Relaxed structures from a DFT study of an N dangling bond (backed by three Ga) near the interface of Si3N4 on the polar faces of Al0.25Ga0.75N

They can include metastable forms and reference structures, such as a clean host or a free molecule. Learned potentials proposed many of the starting structures, and made any amorphous part.

A reaction's end (Al20Ga55H23N146Si50), relaxed in HSE06:
294
Lattice="11.4786 0 0 -0.4415 11.4701 0 -0.3003 -0.2072 23.7841" pbc="T T T"
H 7.283 10.3 0.006
N 10.195 1.205 0.462
N 0.042 6.632 0.538
N 9.17 4.416 0.678
N 6.987 1.979 0.805
N 3.826 2.705 0.837
N 0.747 3.523 0.834
N 6.083 5.018 0.779
N 10.559 9.678 0.828
N 4.307 11.067 0.768
N 8.307 7.366 0.933
N 2.119 8.898 0.852
N 1.634 0.413 0.958
N 3.096 5.799 0.971
N 5.224 8.038 0.959
N 7.468 10.411 0.993
Ga 8.741 2.497 1.238
Ga 10.144 7.857 1.342
Al 9.248 10.967 1.31
Ga 6.539 0.267 1.417
Ga 3.362 0.883 1.438
Al 0.403 1.677 1.351
Ga 5.679 3.179 1.412
Ga 10.95 4.873 1.395
Ga 1.788 7.048 1.382
Al 0.832 10.187 1.422
Ga 2.574 4.087 1.461
Ga 7.828 5.564 1.455
Al 4.755 6.26 1.471
Ga 3.889 9.332 1.513
Ga 6.981 8.627 1.552
N 8.79 2.514 3.25
N 9.222 10.936 3.231
N 0.354 1.754 3.269
N 10.961 4.845 3.309
N 10.1 7.838 3.3
N 0.856 10.073 3.331
N 6.525 0.2 3.368
N 3.491 0.95 3.385
N 5.657 3.316 3.365
N 2.571 4.05 3.409
N 7.821 5.543 3.376
N 4.822 6.321 3.388
N 1.73 7.11 3.378
N 3.891 9.322 3.435
N 6.948 8.61 3.458
Ga 1.683 0.444 3.915
Ga 10.095 1.24 3.938
Ga 6.997 2.008 3.928
Al 3.036 5.824 3.927
Ga 10.542 9.647 3.932
Ga 3.898 2.75 3.993
Ga 0.799 3.517 3.966
Ga 9.201 4.283 3.953
Al 6.084 5.05 3.984
Ga -0.036 6.605 3.997
Ga 8.329 7.338 3.984
Al 5.212 8.075 4.019
Al 2.133 8.852 4.004
Ga 7.452 10.433 3.971
Ga 4.344 11.142 4.04
N 1.692 0.458 5.891
N 10.095 1.224 5.892
N 6.987 1.954 5.901
N 3.892 2.747 5.934
N 0.771 3.541 5.921
N 9.25 4.297 5.903
N 6.105 5.038 5.867
N 2.995 5.839 5.853
N -0.034 6.556 5.946
N 8.333 7.357 5.918
N 5.19 8.126 5.898
N 2.16 8.85 5.904
N 10.532 9.649 5.883
N 7.421 10.453 5.922
N 4.367 11.128 5.99
Al 6.547 0.21 6.534
Ga 8.76 2.495 6.513
Ga 5.666 3.253 6.535
Ga 2.566 4.048 6.524
Al 10.981 4.798 6.525
Ga 7.872 5.554 6.501
Ga 4.771 6.317 6.518
Al 1.719 7.091 6.494
Ga 10.111 7.872 6.535
Ga 6.974 8.642 6.507
Al 3.892 9.362 6.525
Ga 0.828 10.145 6.549
Ga 9.208 10.915 6.544
Ga 3.45 0.961 6.566
Ga 0.382 1.734 6.556
N 6.536 0.214 8.437
N 10.99 4.788 8.42
N 7.826 5.551 8.435
N 1.725 7.093 8.383
N 3.921 9.326 8.415
N 3.421 0.998 8.527
N 0.415 1.698 8.527
N 8.756 2.499 8.454
N 5.63 3.281 8.492
N 2.61 4.005 8.484
N 4.825 6.313 8.477
N 10.104 7.909 8.476
N 6.945 8.624 8.45
N 0.844 10.189 8.521
N 9.21 10.913 8.495
Ga 9.198 4.308 9.029
Ga -0.04 6.6 9.026
Ga 8.312 7.357 9.017
Al 5.222 8.087 9.029
Ga 10.086 1.234 9.109
Ga 6.98 1.997 9.092
Al 3.896 2.755 9.103
Ga 0.842 3.513 9.131
Al 6.105 5.03 9.052
Ga 3.02 5.812 9.091
Ga 2.153 8.855 9.109
Ga 7.426 10.406 9.086
Ga 4.309 11.131 9.065
Al 1.716 0.451 9.167
Ga 10.558 9.692 9.191
N 6.127 4.999 10.945
N -0.019 6.64 10.949
N 8.341 7.379 10.925
N 5.211 8.083 10.916
N 3.902 2.763 11.002
N 9.195 4.312 10.952
N 2.964 5.841 11.037
N 7.429 10.41 11.049
N 4.264 11.045 11.005
N 1.685 0.45 11.09
N 10.067 1.294 11.052
N 7.038 1.98 11.062
N 0.819 3.496 11.127
N 2.177 8.805 11.076
N 10.556 9.753 11.209
Ga 10.967 4.864 11.526
Ga 6.464 0.167 11.592
Al 0.352 1.708 11.646
Al 8.786 2.579 11.577
Ga 5.668 3.227 11.627
Ga 7.86 5.618 11.582
Ga 4.782 6.27 11.556
Ga 10.097 7.898 11.602
Ga 6.982 8.594 11.564
Al 3.925 9.263 11.6
Ga 3.474 0.965 11.704
Al 1.668 7.071 11.675
Ga 2.604 4.056 11.78
Ga 9.13 11.027 11.754
Ga 0.941 10.116 11.864
H 0.234 1.512 13.224
H 3.706 1.12 13.286
N 6.097 0.029 13.425
N 8.943 2.948 13.382
N 10.796 5.199 13.453
N 8.076 5.767 13.495
N 5.009 6.104 13.453
N 1.388 7.157 13.546
N 9.987 7.812 13.494
N 6.976 8.275 13.45
N 4.054 8.688 13.552
N 5.572 3.141 13.731
N 2.95 4.28 13.655
N 9.021 0.008 13.806
N 1.572 9.833 13.811
H 6.543 3.396 13.943
H -0.018 4.535 13.877
Si 9.153 4.567 13.929
H 4.261 9.62 13.943
Si 8.392 7.409 14.005
Si 5.486 7.614 14.04
Si -0.218 6.841 14.112
Si 4.55 4.654 14.213
H 0.45 2.655 14.306
Si 2.38 8.348 14.311
H 9.319 10.987 14.358
Si 5.613 1.359 14.454
Si 6.957 11.2 14.486
Si 8.844 1.73 14.566
N 0.556 3.393 15.01
N 7.266 1.395 15.149
Si 2.176 3.909 15.121
Si 0.902 10.611 15.105
N 1.533 0.812 15.371
N 10.678 10.663 15.524
N 9.205 4.321 15.597
N 3.373 2.751 15.704
N 8.462 7.857 15.711
N 4.663 0.484 15.768
N 10.104 1.845 15.763
N 5.686 7.661 15.751
N 6.587 10.187 15.784
N 4.701 4.845 15.944
N -0.388 6.793 15.864
Si 10.618 3.466 16.026
N 2.805 8.053 16.003
Si -0.089 0.819 16.127
Si 3.028 1.19 16.138
H 9.04 5.111 16.204
N 1.946 5.259 16.246
Si 7.033 8.597 16.283
Si 9.805 7.59 16.745
Si 4.37 7.939 16.743
N 1.284 10.031 16.743
Si 4.535 3.356 16.838
Si 5.269 10.877 16.773
H 6.417 2.069 16.924
Si 0.494 5.757 16.999
Si 3.438 5.404 17.051
Si -0.366 10.211 17.143
Si 2.508 9.17 17.441
N 4.24 9.586 17.37
N 11.068 4.224 17.467
N 5.692 2.376 17.577
H 6.807 6.08 17.738
N 2.586 1.367 17.78
N 10.3 8.927 17.781
N -0.14 0.329 17.852
N 9.405 6.438 17.941
N 4.05 6.712 17.946
N 6.84 0.137 18.024
N 7.086 8.784 17.997
N 3.496 4.017 18.057
H 2.021 0.634 18.18
N 0.616 6.753 18.431
H 8.734 2.163 18.538
Si 7.942 6.022 18.676
Si 7.371 10.379 18.714
Si 2.68 2.738 18.791
Si 10.063 3.906 18.907
Si 5.898 1.298 19.006
N 9.65 2.227 18.97
N 8.361 4.456 19.223
Si 10.583 6.519 19.215
N 2.11 8.854 19.179
Si 10.366 0.702 19.266
N 8.98 10.69 19.336
Si 10.116 9.315 19.482
Si 6.51 8.148 19.558
Si 4.276 6.292 19.665
N 4.985 -0.056 19.804
N 1.319 3.042 19.831
Si 1.608 7.276 19.785
N 10.943 4.99 19.932
N 3.836 2.288 19.955
N 5.42 4.912 20.027
N 2.569 5.873 20.127
N 7.518 6.907 20.121
N 4.901 7.943 20.099
N 6.407 2.498 20.226
N 9.931 7.783 20.151
N 6.648 9.776 20.159
Si 7.098 4.076 20.302
N 2.142 0.327 20.356
N -0.02 9.906 20.432
Si 1.726 10.07 20.42
Si 1.137 4.67 20.469
Si 3.775 0.733 20.65
Si 4.896 3.366 20.608
Si 4.8 9.76 20.643
Si 1.131 1.607 20.902
N 10.99 0.956 20.989
H -0.379 10.712 20.956
Si 8.734 7.437 21.313
N 0.707 7.375 21.405
H 0.16 8.233 21.352
N 3.156 9.888 21.51
Si 7.304 10.166 21.735
N 8.366 0.351 21.979
N 7.327 4.355 22.046
N 8.341 8.879 22.117
H 7.551 0.911 22.244
N 0.778 4.838 22.183
N 9.544 6.063 22.218
N 5.558 10.187 22.238
N 4.051 0.925 22.331
N 4.502 3.588 22.267
Si 9.812 1.287 22.363
N 1.658 2.296 22.398
N 10.103 3.061 22.38
H 5.223 6.001 22.387
H 6.041 7.319 22.39
Si -0.161 6.25 22.496
H 6.482 7.892 22.563
Si 8.948 4.434 22.691
Si 5.724 4.698 22.814
Si 4.063 10.823 22.8
Si 3.406 2.388 22.901
Si 0.366 3.36 22.895
H 1.892 8.678 23.617
H 10.189 9.448 23.59
H 7.968 7.262 23.706
H 4.952 7.878 23.726
